Relaxed structures: P212121 BaGeO3(001) on I4/mmm Sr4P2O(101)

3 cells of BaGeO3(001) on 2 of Sr4P2O(101), with [100] along [010]; the film is strained by +4.4% and −2.6% in the plane and −0.1% along its normal. The learned potential PET-MAD placed the film on the substrate, for up to three pairs of terminations. DFT then relaxed up to 6 Å on each side of the interface, with the rest of the substrate held and the rest of the film rigid, and the same atoms of each slab alone.

The interface (18 Ba, 18 Ge, 64 O, 20 P and 40 Sr atoms), relaxed in r2SCAN+rVV10:
160
Lattice="4.796 0 0 0 16.653 0 0 0 56" pbc="T T F"
Sr 2.393 6.709 7.598
Sr 4.791 15.035 7.598
O 4.791 7.309 7.749
O 2.393 15.636 7.749
Sr 2.392 1.104 8.88
Sr 4.79 9.43 8.88
P 2.398 4.094 9.498
P 0 12.42 9.498
Sr 0 5.967 9.795
Sr 2.398 14.293 9.795
P 2.393 8.296 10.516
P 4.791 16.622 10.516
Sr 4.794 2.881 11.502
Sr 2.396 11.208 11.502
O 0 5.609 12.22
Sr 2.397 5.599 12.219
O 2.397 13.935 12.22
Sr 4.795 13.925 12.219
Sr 0 8.198 13.009
Sr 2.398 16.524 13.009
P 2.398 2.771 13.881
P 0 11.097 13.881
Sr 0 4.834 14.502
Sr 2.398 13.161 14.502
P 2.398 6.898 15.122
P 0 15.224 15.122
Sr 0 1.471 15.994
Sr 2.398 9.797 15.994
O 0 4.144 16.798
Sr 2.398 4.144 16.798
Sr 0 12.47 16.798
O 2.398 12.47 16.798
Sr 0 6.816 17.602
Sr 2.398 15.143 17.602
P 2.398 1.39 18.474
P 0 9.716 18.474
Sr 0 3.453 19.094
Sr 2.398 11.78 19.094
P 2.398 5.516 19.715
P 0 13.843 19.715
Sr 0 0.09 20.587
Sr 2.398 8.416 20.587
O 0 2.762 21.391
Sr 2.398 2.762 21.391
Sr 0 11.089 21.391
O 2.398 11.089 21.391
Sr 0 5.435 22.194
Sr 2.398 13.762 22.194
P 2.398 0.008 23.066
P 0 8.335 23.066
Sr 0 2.072 23.687
Sr 2.398 10.398 23.687
P 0.016 12.543 24.23
P 2.419 4.188 24.259
Sr 2.318 7.125 25.112
Sr 0.128 15.516 25.371
O 2.244 9.836 26.044
Sr 4.653 9.769 26.013
O 0.139 1.414 26.096
Sr 2.533 1.4 26.087
Sr 2.541 12.579 26.305
Sr 4.78 4.045 26.589
P 4.551 7.082 27.512
P 2.56 15.374 27.708
Sr 1.977 9.311 28.473
Sr 0.414 0.913 28.653
P 2.695 3.041 28.68
P 4.224 11.394 28.681
Sr 2.093 5.884 28.949
Sr 1.712 13.086 29.527
O 1.773 8.524 30.955
O 1.204 0.403 31.213
O 1.627 5.687 31.343
Ba 3.838 4.101 31.542
Ba 3.963 10.042 31.539
Ba 3.634 15.625 31.552
O 1.552 11.34 31.686
O 1.443 14.234 31.834
Ge 1.397 7.232 32.034
Ge 1.052 1.531 32.49
O 1.46 3.19 32.52
O 4.502 7.504 32.611
Ge 1.116 12.719 32.59
O 4.031 1.527 32.771
O 4.14 12.874 32.888
O 2.086 7.336 33.713
O 1.643 0.962 34.112
Ge 3.768 6.846 34.125
O 3.88 5.124 34.225
O 1.734 12.518 34.266
Ge 3.435 1.046 34.398
O 3.821 10.597 34.546
Ge 3.522 12.293 34.469
O 3.804 16.022 34.545
Ba 1.407 3.946 35.067
Ba 1.35 9.498 35.186
Ba 1.303 15.022 35.253
O 3.757 2.217 35.62
O 4.159 7.698 35.579
O 3.92 13.343 35.763
O 1.549 5.031 37.533
O 1.549 10.582 37.533
O 1.549 16.133 37.533
Ba 4.068 1.172 38.04
Ba 4.068 6.723 38.04
Ba 4.068 12.274 38.04
O 1.579 2.299 38.693
O 1.579 7.85 38.693
O 1.579 13.401 38.693
Ge 1.902 3.98 38.84
Ge 1.902 9.531 38.84
Ge 1.902 15.082 38.84
O 3.696 4.048 39.143
O 3.696 9.599 39.143
O 3.696 15.15 39.143
O 1.299 4.503 40.461
O 1.299 10.054 40.461
O 1.299 15.605 40.461
Ge 4.299 4.573 40.765
Ge 4.299 10.124 40.765
Ge 4.299 15.675 40.765
O 3.978 0.702 40.911
O 3.978 6.253 40.911
O 3.978 11.804 40.911
Ba 1.672 1.829 41.564
Ba 1.672 7.38 41.564
Ba 1.672 12.931 41.564
O 3.947 3.522 42.071
O 3.947 9.073 42.071
O 3.947 14.624 42.071
O 1.529 0.753 43.93
O 1.529 6.304 43.93
O 1.529 11.855 43.93
Ba 3.779 4.616 44.447
Ba 3.779 10.167 44.447
Ba 3.779 15.718 44.447
Ge 1.156 1.798 45.238
O 1.467 3.502 45.176
Ge 1.156 7.349 45.238
O 1.467 9.053 45.176
Ge 1.156 12.9 45.238
O 1.467 14.604 45.176
O 4.163 1.702 45.49
O 4.163 7.253 45.49
O 4.163 12.804 45.49
O 1.768 1.258 46.846
O 1.768 6.809 46.846
O 1.768 12.36 46.846
Ge 3.577 1.259 47.168
Ge 3.577 6.81 47.168
Ge 3.577 12.361 47.168
O 3.889 5.126 47.32
O 3.889 10.677 47.32
O 3.889 16.228 47.32
Ba 1.385 3.938 47.883
Ba 1.385 9.489 47.883
Ba 1.385 15.04 47.883
O 3.9 2.479 48.305
O 3.9 8.03 48.305
O 3.9 13.582 48.305

The strained slab of P212121 BaGeO3(001) alone (18 Ba, 18 Ge and 54 O atoms), relaxed in r2SCAN+rVV10:
90
Lattice="4.796 0 0 0 16.653 0 0 0 30.24" pbc="T T F"
O 1.422 0.576 6.601
O 1.423 6.127 6.601
O 1.423 11.678 6.601
Ba 3.715 4.63 7.049
Ba 3.716 10.181 7.05
Ba 3.716 15.732 7.049
O 1.413 3.464 7.618
O 1.414 9.015 7.619
O 1.414 14.566 7.618
Ge 1.102 1.776 7.758
Ge 1.103 7.327 7.758
Ge 1.103 12.878 7.758
O 4.09 1.771 8.08
O 4.09 7.321 8.08
O 4.091 12.872 8.08
O 1.687 1.319 9.428
O 1.687 6.869 9.428
O 1.687 12.421 9.428
Ge 3.475 1.223 9.685
O 3.788 5.072 9.746
Ge 3.475 6.774 9.685
O 3.788 10.623 9.747
Ge 3.476 12.325 9.685
O 3.788 16.174 9.746
Ba 1.303 3.955 10.477
Ba 1.304 9.506 10.478
Ba 1.304 15.057 10.477
O 3.85 2.274 10.988
O 3.849 7.826 10.988
O 3.85 13.377 10.988
O 1.479 5.057 12.85
O 1.479 10.608 12.85
O 1.479 16.159 12.85
Ba 3.998 1.198 13.357
Ba 3.998 6.748 13.357
Ba 3.998 12.3 13.357
O 1.509 2.324 14.01
O 1.509 7.875 14.01
O 1.509 13.426 14.01
Ge 1.832 4.005 14.157
Ge 1.832 9.556 14.157
Ge 1.832 15.107 14.157
O 3.627 4.074 14.46
O 3.627 9.625 14.46
O 3.627 15.176 14.46
O 1.229 4.528 15.778
O 1.229 10.079 15.778
O 1.229 15.63 15.778
Ge 4.229 4.598 16.082
Ge 4.229 10.149 16.082
Ge 4.229 15.7 16.082
O 3.909 0.727 16.228
O 3.909 6.278 16.228
O 3.909 11.829 16.228
Ba 1.602 1.854 16.881
Ba 1.602 7.405 16.881
Ba 1.602 12.956 16.881
O 3.877 3.547 17.388
O 3.877 9.098 17.388
O 3.877 14.649 17.388
O 1.459 0.778 19.247
O 1.459 6.329 19.247
O 1.459 11.88 19.247
Ba 3.71 4.641 19.764
Ba 3.71 10.192 19.764
Ba 3.71 15.743 19.764
O 1.397 3.527 20.493
O 1.397 9.078 20.493
O 1.397 14.629 20.493
Ge 1.086 1.824 20.555
Ge 1.086 7.375 20.555
Ge 1.086 12.926 20.555
O 4.093 1.727 20.807
O 4.093 7.278 20.807
O 4.093 12.829 20.807
O 1.698 1.283 22.163
O 1.698 6.834 22.163
O 1.698 12.385 22.163
Ge 3.507 1.285 22.485
Ge 3.507 6.836 22.485
Ge 3.507 12.387 22.485
O 3.819 5.151 22.637
O 3.819 10.702 22.637
O 3.819 16.253 22.637
Ba 1.315 3.963 23.2
Ba 1.315 9.514 23.2
Ba 1.315 15.065 23.2
O 3.83 2.505 23.622
O 3.83 8.056 23.622
O 3.83 13.607 23.622

The interface (18 Ba, 18 Ge, 64 O, 20 P and 40 Sr atoms), relaxed in r2SCAN+rVV10:
160
Lattice="4.796 0 0 0 16.653 0 0 0 53.76" pbc="T T F"
Sr 2.384 1.209 6.65
Sr 4.782 9.535 6.65
P 2.399 3.919 7.336
Sr 0.002 5.806 7.28
P 0.001 12.245 7.336
Sr 2.4 14.133 7.28
P 2.385 8.236 8.096
P 4.783 16.562 8.096
Sr 4.792 2.813 9.244
Sr 2.394 11.139 9.244
Sr 2.397 5.558 9.83
O 4.795 5.59 9.768
O 2.397 13.917 9.768
Sr 4.795 13.885 9.83
Sr 4.794 8.115 10.59
Sr 2.396 16.441 10.59
P 2.398 2.771 11.513
P 0 11.097 11.513
Sr 0 4.834 12.133
Sr 2.398 13.161 12.133
P 2.398 6.898 12.754
P 0 15.224 12.754
Sr 0 1.471 13.626
Sr 2.398 9.797 13.626
O 0 4.144 14.43
Sr 2.398 4.144 14.43
Sr 0 12.47 14.43
O 2.398 12.47 14.43
Sr 0 6.816 15.233
Sr 2.398 15.143 15.233
P 2.398 1.39 16.105
P 0 9.716 16.105
Sr 0 3.453 16.726
Sr 2.398 11.78 16.726
P 2.398 5.516 17.347
P 0 13.843 17.347
Sr 0 0.09 18.219
Sr 2.398 8.416 18.219
O 0 2.762 19.022
Sr 2.398 2.762 19.022
Sr 0 11.089 19.022
O 2.398 11.089 19.022
Sr 0 5.435 19.826
Sr 2.398 13.762 19.826
P 2.398 0.008 20.698
P 0 8.335 20.698
Sr 0 2.072 21.319
Sr 2.398 10.398 21.319
P 2.398 4.135 21.939
P 0 12.462 21.939
Sr 2.398 7.035 22.811
Sr 0 15.361 22.811
O 0.061 1.201 23.536
Sr 2.458 1.31 23.53
O 2.326 9.682 23.707
Sr 4.723 9.706 23.676
Sr 0.028 4.139 24.303
Sr 2.414 12.332 24.457
P 2.545 15.297 25.295
P 4.59 6.99 25.382
Sr 0.175 1.028 25.921
P 2.513 2.864 26.107
Sr 2.13 9.045 26.086
P 4.735 11.199 26.571
Sr 0.133 14.308 26.962
Sr 2.454 5.571 27.223
Sr 2.716 0.415 28.089
O 0.329 16.513 28.079
O 1.874 7.708 28.34
Sr 4.363 8.62 28.306
O 3.081 4.731 29.767
O 3.393 10.045 30.089
O 2.993 15.603 30.062
Ba 0.686 11.688 30.315
O 3.035 1.751 30.381
Ba 0.897 6.224 30.469
Ba 0.497 0.477 30.557
Ge 2.83 3.404 30.825
O 3.137 12.763 31.071
O 3.32 7.266 31.214
O 1.073 3.389 31.331
Ge 2.899 8.935 31.284
Ge 2.749 14.424 31.26
O 1.101 8.984 31.503
O 0.956 14.426 31.592
O 3.481 3.656 32.522
Ge 0.436 3.881 32.939
O 3.46 9.44 32.932
O 3.364 14.966 32.882
Ge 0.465 9.502 33.126
O 0.745 5.567 33.163
O 0.777 11.189 33.216
Ge 0.356 14.981 33.197
O 0.696 0.014 33.365
Ba 3.003 1.198 33.94
Ba 3.099 6.725 33.907
Ba 3.078 12.246 33.907
O 0.757 2.852 34.288
O 0.836 8.384 34.379
O 0.692 13.876 34.46
O 3.209 0.037 36.254
O 3.209 5.588 36.254
O 3.209 11.139 36.254
Ba 0.932 3.896 36.76
Ba 0.932 9.447 36.76
Ba 0.932 14.998 36.76
O 3.239 2.77 37.413
O 3.239 8.32 37.413
O 3.239 13.871 37.413
Ge 3.562 1.089 37.56
Ge 3.562 6.64 37.56
Ge 3.562 12.191 37.56
O 0.56 1.02 37.863
O 0.56 6.571 37.863
O 0.56 12.122 37.863
O 2.958 0.565 39.182
O 2.958 6.116 39.182
O 2.958 11.667 39.182
Ge 1.163 0.496 39.485
Ge 1.163 6.047 39.485
Ge 1.163 11.598 39.485
O 0.842 4.366 39.631
O 0.842 9.917 39.631
O 0.842 15.468 39.631
Ba 3.332 3.24 40.284
Ba 3.332 8.791 40.284
Ba 3.332 14.342 40.284
O 0.811 1.547 40.792
O 0.811 7.098 40.792
O 0.811 12.649 40.792
O 3.189 4.315 42.651
O 3.189 9.866 42.651
O 3.189 15.417 42.651
Ba 0.643 0.452 43.168
Ba 0.643 6.003 43.168
Ba 0.643 11.554 43.168
O 3.126 1.567 43.897
O 3.126 7.118 43.897
O 3.126 12.669 43.897
Ge 2.816 3.27 43.959
Ge 2.816 8.821 43.959
Ge 2.816 14.372 43.959
O 1.027 3.367 44.211
O 1.027 8.918 44.211
O 1.027 14.469 44.211
O 3.428 3.81 45.566
O 3.428 9.361 45.566
O 3.428 14.912 45.566
Ge 0.441 3.809 45.888
Ge 0.441 9.36 45.888
Ge 0.441 14.911 45.888
O 0.753 5.494 46.04
O 0.753 11.044 46.04
O 0.753 16.596 46.04
Ba 3.044 1.131 46.604
Ba 3.044 6.682 46.604
Ba 3.044 12.233 46.604
O 0.764 2.589 47.025
O 0.764 8.14 47.025
O 0.764 13.691 47.025
